Relaxed point defects in In2Si2O7 (P21/c)

Each is one defect in a periodic cell, named by the atoms that it adds and removes. Nearby atoms may have rearranged, and its site needn't be the most stable one. Unless it was free, the lattice is the bulk crystal's, which may come from another functional.

In in place of one O atom (In17O55Si16, charge -3), loosely relaxed in r2SCAN:
88
Lattice="-8.769 0 -5.3274 0 -10.3435 0 -1.274 0 10.7472" pbc="T T T"
O -8.457 -8.345 -3.837
O -5.7 -9.882 -3.26
Si -8.559 -3.767 -3.097
In -6.212 -1.605 -3.13
O -6.195 -7.14 -2.808
O -4.452 -5.128 -2.642
O -7.343 -3.171 -2.174
In -7.34 -8.787 -2.116
Si -5.162 -6.35 -1.861
O -7.812 -0.474 -1.947
O -5.076 -2.133 -1.363
O -4.033 -7.365 -1.293
O -8.704 -7.137 -1.3
Si -3.903 -1.17 -0.795
Si -8.657 -1.144 -0.711
O -5.956 -5.664 -0.592
In -1.579 -3.583 -0.478
In -6.438 -3.589 -0.371
O -1.919 -8.551 -0.173
O -6.515 -8.444 -0.172
O -4.679 -10.333 0.002
O -9.344 -10.262 0.06
O -2.895 -1.88 0.25
O -7.598 -1.844 0.304
In -2.89 -6.715 0.403
In -7.623 -6.707 0.498
O -8.136 -4.683 0.594
O -3.299 -4.646 0.612
Si -5.428 -9.167 0.799
Si -0.828 -9.247 0.793
O -9.009 -8.14 1.342
O -5.346 -3.047 1.334
O -4.316 -8.143 1.372
O -0.606 -2.514 1.586
Si -4.188 -4.066 1.846
Si -8.952 -4.089 1.897
O -1.671 -9.881 2.044
O -6.261 -9.841 2.039
In -6.808 -1.559 2.249
In -2.242 -1.55 2.304
O -2.05 -6.95 2.396
O -4.87 -5.395 2.438
O -6.883 -6.976 2.533
O -9.607 -5.419 2.568
O -7.863 -3.312 2.782
O -3.286 -3.337 2.978
In -7.938 -8.759 3.11
In -3.165 -8.753 3.099
O -0.737 -4.691 3.217
O -8.375 -0.437 3.309
Si -5.648 -6.403 3.425
O -3.779 -0.456 3.384
Si -1.193 -6.222 3.567
O -9.579 -7.718 3.944
O -4.668 -7.582 3.968
O -5.682 -2.149 3.966
O -1.102 -2.085 4.127
Si -4.57 -1.172 4.626
Si -9.215 -1.062 4.58
O -2.192 -5.795 4.789
O -5.971 -5.654 4.805
In -2.386 -3.676 4.926
In -6.95 -3.627 4.917
O -7.168 -8.599 5.145
O -2.45 -8.474 5.06
In -9.239 -4.644 5.513
O -5.308 -0.061 5.505
O -3.511 -1.918 5.59
O -8.115 -1.597 5.616
In -3.871 -6.719 5.783
In -8.382 -7.019 5.876
Si -1.433 -9.112 6.131
Si -6.154 -9.252 6.229
O -3.945 -4.633 6.256
O -1.379 -3.129 6.702
O -5.94 -2.895 6.738
O -5.07 -8.193 6.801
O -2.262 -9.866 7.332
Si -4.886 -3.943 7.388
O -2.711 -7.251 7.492
In -2.729 -1.57 7.567
O -3.907 -3.168 8.419
In -3.859 -8.753 8.519
Si -1.752 -6.56 8.624
O -4.355 -0.451 8.726
O -1.557 -2.009 9.229
O -2.827 -5.972 9.671
O -1.332 -10.299 10.646

In in place of one O atom (In17O55Si16, charge +2, atomic moments summing to 0.8 μB), loosely relaxed in r2SCAN:
88
Lattice="-8.769 0 -5.3274 0 -10.3435 0 -1.274 0 10.7472" pbc="T T T"
O -8.629 -0.069 -5.233
O -8.39 -8.194 -3.916
O -5.748 -9.916 -3.376
In -6.207 -1.619 -3.228
O -6.135 -7.118 -2.874
O -4.441 -5.129 -2.601
Si -8.915 -3.357 -2.488
O -7.311 -3.3 -2.372
In -7.311 -8.776 -2.179
O -7.809 -0.492 -1.971
Si -5.138 -6.368 -1.84
O -5.103 -2.171 -1.474
O -3.97 -7.343 -1.277
O -8.683 -7.218 -1.285
Si -3.996 -1.141 -0.887
O -1.319 -5.791 -0.732
Si -8.574 -1.153 -0.705
O -5.973 -5.687 -0.601
In -1.976 -3.631 -0.582
In -6.378 -3.628 -0.423
O -1.754 -8.546 -0.249
O -6.487 -8.447 -0.226
O -4.708 -0.001 -0.014
O -2.974 -1.903 0.131
O -7.544 -1.887 0.28
In -2.877 -6.807 0.462
In -7.615 -6.746 0.494
O -8.096 -4.687 0.662
O -3.396 -4.735 0.715
Si -5.445 -9.164 0.793
Si -0.702 -9.225 0.781
O -5.318 -2.992 1.295
O -8.968 -8.277 1.373
O -4.3 -8.181 1.401
O -0.7 -2.709 1.474
Si -8.946 -4.036 1.902
Si -4.218 -4.006 1.932
O -6.283 -9.842 2.032
O -1.595 -9.837 2.026
In -2.339 -1.43 2.073
In -6.783 -1.532 2.201
O -6.787 -7.054 2.449
O -2.082 -6.986 2.454
O -9.65 -5.209 2.776
O -5.027 -5.075 2.827
O -0.562 -4.898 2.879
O -7.898 -3.279 2.906
O -3.159 -3.245 2.931
In -7.91 -8.787 3.168
In -3.188 -8.694 3.151
O -8.343 -0.507 3.424
O -3.702 -0.395 3.365
Si -5.767 -6.356 3.488
Si -1.129 -6.275 3.553
O -5.581 -2.113 3.869
O -0.807 -2.377 4.003
O -9.35 -7.446 4.085
O -4.64 -7.353 4.08
Si -9.257 -1.206 4.583
Si -4.524 -1.107 4.579
O -6.625 -5.686 4.73
In -6.733 -3.611 4.691
O -2.013 -5.71 4.815
In -2.566 -3.695 4.993
O -7.098 -8.458 5.143
O -2.41 -8.469 5.124
O -0.788 -0.144 5.349
O -5.366 -0.048 5.41
O -8.301 -2.171 5.538
O -3.506 -1.883 5.57
In -9.474 -4.329 5.674
In -8.23 -6.823 5.89
In -3.62 -6.817 5.865
O -4.18 -4.744 6.022
Si -6.12 -9.211 6.196
Si -1.404 -9.214 6.153
O -1.35 -3.074 6.637
O -6.063 -3.023 6.606
O -4.984 -8.228 6.808
Si -4.97 -4.028 7.268
O -2.24 -9.858 7.405
In -2.728 -1.552 7.549
O -2.717 -7.116 7.754
O -3.895 -3.262 8.203
In -3.861 -8.794 8.539
O -4.408 -0.485 8.643
Si -1.686 -6.437 8.791
O -1.681 -2.106 9.29

In in place of one O atom (In17O55Si16, charge +4, atomic moments summing to 0.8 μB), loosely relaxed in r2SCAN:
88
Lattice="-8.769 0 -5.3274 0 -10.3435 0 -1.274 0 10.7472" pbc="T T T"
O -8.351 -8.421 -3.955
Si -8.295 -4.02 -3.471
O -5.668 -9.908 -3.369
In -6.173 -1.593 -3.131
O -6.238 -7.083 -2.912
O -9.067 -5.171 -2.651
O -7.259 -3.288 -2.457
In -7.225 -8.831 -2.121
Si -5.226 -6.311 -1.905
O -7.771 -0.491 -1.909
O -5.059 -2.134 -1.361
O -4.128 -7.356 -1.265
O -8.688 -7.364 -1.229
Si -3.917 -1.144 -0.776
O -6.04 -5.62 -0.664
Si -8.647 -1.166 -0.69
O -1.349 -5.688 -0.615
In -6.479 -3.568 -0.466
In -1.794 -3.582 -0.423
O -6.465 -8.394 -0.163
O -4.634 -10.246 -0.048
O -1.834 -8.523 -0.032
O -7.607 -1.915 0.327
O -2.88 -1.839 0.266
In -3.078 -6.646 0.407
In -7.624 -6.689 0.498
O -3.411 -4.645 0.692
Si -5.358 -9.091 0.785
O -8.04 -4.641 0.879
O -0.649 -3.009 1.246
O -5.371 -3.022 1.301
Si -1.178 -8.569 1.487
O -8.998 -8.153 1.482
O -4.235 -8.118 1.468
Si -4.231 -3.98 1.944
Si -9.051 -4.029 1.988
O -6.127 -9.811 2.055
In -6.56 -1.516 2.127
In -2.042 -1.58 2.245
O -1.7 -9.811 2.346
O -1.834 -7.235 2.291
O -6.729 -7.026 2.422
O -9.722 -5.243 2.8
O -4.946 -5.144 2.779
O -3.187 -3.26 2.939
In -7.7 -8.768 3.05
O -8.237 -3.116 3.166
O -3.837 -0.631 3.286
O -8.284 -0.529 3.254
In -3.487 -8.934 3.375
Si -5.738 -6.327 3.49
Si -1.004 -6.348 3.479
O -5.763 -2.271 3.984
O -0.98 -2.178 3.997
O -4.653 -7.359 4.125
Si -8.851 -1.818 4.088
O -9.475 -7.476 4.156
O -2.007 -5.721 4.587
Si -4.626 -1.261 4.577
O -6.645 -5.727 4.716
In -2.401 -3.625 4.885
O -7.218 -8.516 5.105
In -6.945 -3.723 5.091
O -2.469 -8.5 5.24
O -5.336 -10.33 5.274
O -8.188 -1.985 5.54
O -0.662 -0.05 5.497
O -3.562 -1.913 5.605
In -8.268 -6.784 5.861
In -3.564 -6.745 5.882
Si -6.152 -9.227 6.114
O -8.713 -4.737 6.062
O -4.018 -4.697 6.076
Si -1.371 -9.166 6.243
O -5.072 -8.164 6.71
O -1.404 -3.061 6.686
O -5.933 -2.97 6.748
Si -4.836 -4.023 7.338
In -2.806 -1.561 7.537
O -2.177 -9.8 7.584
O -2.858 -7.108 7.899
O -5.651 -5.197 8.07
O -3.804 -3.299 8.362
In -4.161 -8.738 8.482
O -4.332 -0.461 8.728
Si -1.799 -6.375 8.89
O -1.694 -1.863 9.368
In -1.423 -9.631 9.799

In in place of one O atom (In17O55Si16, charge -2, atomic moments summing to 0.7 μB), loosely relaxed in r2SCAN:
88
Lattice="-8.769 0 -5.3274 0 -10.3435 0 -1.274 0 10.7472" pbc="T T T"
O -8.421 -8.408 -3.841
O -5.69 -9.884 -3.243
In -6.206 -1.603 -3.158
Si -8.649 -3.774 -3.137
O -6.164 -7.177 -2.767
O -4.481 -5.119 -2.659
O -7.368 -3.214 -2.285
In -7.331 -8.809 -2.089
O -7.831 -0.495 -1.98
Si -5.148 -6.341 -1.842
O -5.104 -2.141 -1.39
O -3.967 -7.297 -1.275
O -8.695 -7.152 -1.29
Si -3.945 -1.163 -0.815
Si -8.675 -1.157 -0.742
O -5.956 -5.652 -0.587
In -6.475 -3.593 -0.423
In -1.628 -3.507 -0.431
O -1.873 -8.488 -0.183
O -6.513 -8.428 -0.157
O -9.369 -10.281 0.032
O -4.723 -10.322 -0.037
O -7.614 -1.861 0.266
O -2.951 -1.86 0.251
In -2.865 -6.696 0.44
In -7.62 -6.708 0.511
O -8.157 -4.687 0.573
O -3.241 -4.613 0.61
Si -0.829 -9.257 0.785
Si -5.429 -9.161 0.807
O -5.366 -3.068 1.297
O -4.296 -8.164 1.376
O -9.021 -8.15 1.359
O -0.744 -2.573 1.511
Si -4.195 -4.062 1.822
Si -8.948 -4.07 1.878
O -1.697 -9.877 2.026
O -6.265 -9.848 2.041
In -6.81 -1.553 2.209
In -2.302 -1.525 2.313
O -2.042 -6.969 2.419
O -4.833 -5.437 2.359
O -6.867 -6.989 2.532
O -9.573 -5.378 2.62
O -7.854 -3.291 2.755
O -3.321 -3.333 2.978
In -7.927 -8.77 3.12
In -3.165 -8.742 3.125
O -0.755 -4.718 3.193
O -8.414 -0.454 3.293
Si -5.622 -6.391 3.397
O -3.784 -0.432 3.408
Si -1.188 -6.242 3.59
O -5.69 -2.119 3.944
O -9.534 -7.695 3.965
O -4.653 -7.557 3.988
O -1.1 -2.114 4.076
Si -4.575 -1.169 4.637
Si -9.24 -1.084 4.568
O -5.94 -5.577 4.737
O -2.167 -5.797 4.82
In -2.408 -3.682 4.923
In -6.924 -3.61 4.852
O -2.454 -8.458 5.102
O -7.139 -8.617 5.151
In -9.173 -4.693 5.512
O -3.509 -1.926 5.587
O -8.155 -1.611 5.619
O -5.296 -0.084 5.552
In -3.841 -6.723 5.813
In -8.336 -7.064 5.93
Si -1.424 -9.134 6.138
Si -6.133 -9.259 6.251
O -3.942 -4.64 6.262
O -1.38 -3.117 6.687
O -5.946 -2.904 6.709
O -5.049 -8.192 6.814
O -2.26 -9.866 7.348
Si -4.897 -3.946 7.378
O -2.776 -7.15 7.638
In -2.734 -1.581 7.568
O -3.913 -3.187 8.426
In -3.858 -8.766 8.536
Si -1.704 -6.522 8.684
O -4.356 -0.463 8.724
O -1.559 -2.099 9.245
O -2.598 -5.826 9.866
O -1.412 -10.339 10.6

In in place of one Si atom (In17O56Si15, charge -3), loosely relaxed in r2SCAN:
88
Lattice="-8.769 0 -5.3274 0 -10.3435 0 -1.274 0 10.7472" pbc="T T T"
O -8.362 -8.204 -3.913
In -8.436 -4.249 -3.514
O -5.691 -9.905 -3.338
In -6.21 -1.619 -3.145
O -6.136 -7.066 -2.85
O -7.072 -3.343 -2.352
In -7.288 -8.752 -2.168
O -7.787 -0.455 -1.973
Si -5.109 -6.328 -1.826
O -5.07 -2.078 -1.392
O -8.666 -7.206 -1.273
O -3.983 -7.331 -1.221
Si -8.633 -1.146 -0.757
Si -3.953 -1.085 -0.824
O -1.319 -5.631 -0.686
O -5.932 -5.666 -0.577
In -1.803 -3.515 -0.508
In -6.439 -3.588 -0.436
O -6.519 -8.415 -0.175
O -1.796 -8.44 -0.16
O -4.673 -10.198 -0.079
O -9.351 -10.33 0.091
O -3.015 -1.826 0.24
O -7.605 -1.875 0.265
In -7.619 -6.718 0.528
In -2.89 -6.702 0.537
O -8.088 -4.685 0.692
O -3.373 -4.636 0.673
Si -0.738 -9.184 0.821
Si -5.455 -9.13 0.819
O -0.781 -2.706 1.118
O -5.422 -3.046 1.326
O -9.043 -8.155 1.437
O -4.338 -8.139 1.454
Si -8.964 -4.03 1.911
Si -4.251 -4.007 1.902
O -6.295 -9.858 2.023
O -1.59 -9.843 2.055
In -6.825 -1.563 2.23
In -2.121 -1.556 2.2
O -6.818 -7.057 2.515
O -2.131 -7.056 2.568
O -4.92 -5.269 2.649
O -9.711 -5.225 2.682
O -7.934 -3.278 2.907
O -3.305 -3.232 2.957
In -7.961 -8.771 3.188
In -3.223 -8.8 3.186
O -0.96 -4.805 3.266
O -3.757 -0.488 3.325
O -8.412 -0.477 3.38
Si -5.708 -6.386 3.498
Si -1.221 -6.333 3.71
O -5.729 -2.152 3.966
O -1.01 -2.1 3.962
O -9.38 -7.394 4.129
O -4.635 -7.435 4.11
Si -9.296 -1.168 4.597
Si -4.558 -1.205 4.567
O -6.426 -5.69 4.773
In -2.305 -3.714 4.817
In -7.098 -3.632 4.879
O -2.003 -5.914 5.085
O -7.1 -8.507 5.158
O -2.468 -8.549 5.174
O -5.272 -0.043 5.43
O -8.735 -4.783 5.526
O -3.499 -1.943 5.542
O -8.244 -1.884 5.599
In -8.188 -6.764 5.854
In -3.686 -6.799 5.945
O -4.044 -4.695 6.05
Si -6.094 -9.243 6.201
Si -1.394 -9.184 6.192
O -1.322 -3.053 6.605
O -6.014 -3.005 6.638
O -4.997 -8.229 6.851
Si -4.897 -4.003 7.251
O -2.207 -9.867 7.437
In -2.732 -1.581 7.497
O -2.766 -7.093 7.88
O -5.617 -5.177 8.094
O -3.879 -3.243 8.268
In -3.853 -8.771 8.61
O -4.334 -0.462 8.7
Si -1.709 -6.342 8.874
O -1.635 -2.128 9.231
O -1.288 -10.322 10.696

In in place of one Si atom (In17O56Si15, charge -1), loosely relaxed in r2SCAN:
88
Lattice="-8.769 0 -5.3274 0 -10.3435 0 -1.274 0 10.7472" pbc="T T T"
O -8.354 -8.189 -3.921
In -8.423 -4.075 -3.481
O -5.69 -9.885 -3.342
In -6.163 -1.591 -3.141
O -6.151 -7.056 -2.871
O -7.1 -3.233 -2.283
In -7.293 -8.748 -2.165
O -7.769 -0.439 -1.966
Si -5.121 -6.322 -1.841
O -5.037 -2.095 -1.408
O -8.673 -7.231 -1.277
O -3.992 -7.319 -1.228
Si -8.62 -1.157 -0.764
Si -3.955 -1.072 -0.826
O -5.962 -5.653 -0.609
O -1.289 -5.614 -0.635
In -1.869 -3.51 -0.535
In -6.418 -3.578 -0.411
O -6.52 -8.395 -0.188
O -1.784 -8.415 -0.169
O -4.708 -10.196 -0.107
O -9.37 -0.005 0.073
O -7.605 -1.879 0.283
O -3.041 -1.819 0.253
In -7.631 -6.72 0.524
In -2.912 -6.714 0.53
O -8.079 -4.696 0.722
O -3.386 -4.653 0.665
Si -0.738 -9.173 0.82
Si -5.47 -9.131 0.81
O -0.85 -2.697 1.067
O -5.412 -3.039 1.342
O -9.041 -8.166 1.435
O -4.338 -8.155 1.448
Si -8.964 -4.032 1.931
Si -4.247 -4.015 1.909
O -6.312 -9.866 2.012
O -1.599 -9.832 2.049
In -6.826 -1.568 2.246
In -2.145 -1.539 2.2
O -6.807 -7.091 2.495
O -2.134 -7.067 2.537
O -4.926 -5.278 2.636
O -9.707 -5.204 2.735
O -7.943 -3.28 2.944
O -3.285 -3.253 2.959
In -7.96 -8.787 3.172
In -3.238 -8.797 3.186
O -0.904 -4.858 3.177
O -3.757 -0.491 3.336
O -8.4 -0.484 3.414
Si -5.714 -6.395 3.481
Si -1.214 -6.352 3.674
O -0.988 -2.119 3.93
O -5.737 -2.159 3.979
O -9.357 -7.384 4.14
O -4.633 -7.42 4.121
Si -9.311 -1.18 4.611
Si -4.556 -1.221 4.575
O -6.483 -5.689 4.725
In -2.289 -3.709 4.807
In -7.118 -3.651 4.895
O -1.998 -5.873 5.032
O -7.071 -8.526 5.14
O -2.448 -8.517 5.157
O -3.494 -1.969 5.542
O -5.251 -0.064 5.461
O -8.292 -1.94 5.629
O -8.673 -4.865 5.75
In -8.139 -6.829 5.834
In -3.65 -6.794 5.944
O -4.063 -4.709 6.028
Si -6.067 -9.245 6.202
Si -1.392 -9.191 6.175
O -1.316 -3.065 6.599
O -6.036 -3.02 6.631
O -4.983 -8.215 6.847
Si -4.903 -4.011 7.234
O -2.219 -9.866 7.416
In -2.723 -1.58 7.489
O -2.76 -7.075 7.904
O -5.628 -5.175 8.083
O -3.879 -3.249 8.244
In -3.847 -8.765 8.605
O -4.321 -0.45 8.707
Si -1.704 -6.335 8.906
O -1.65 -2.129 9.229
O -1.285 -10.324 10.715
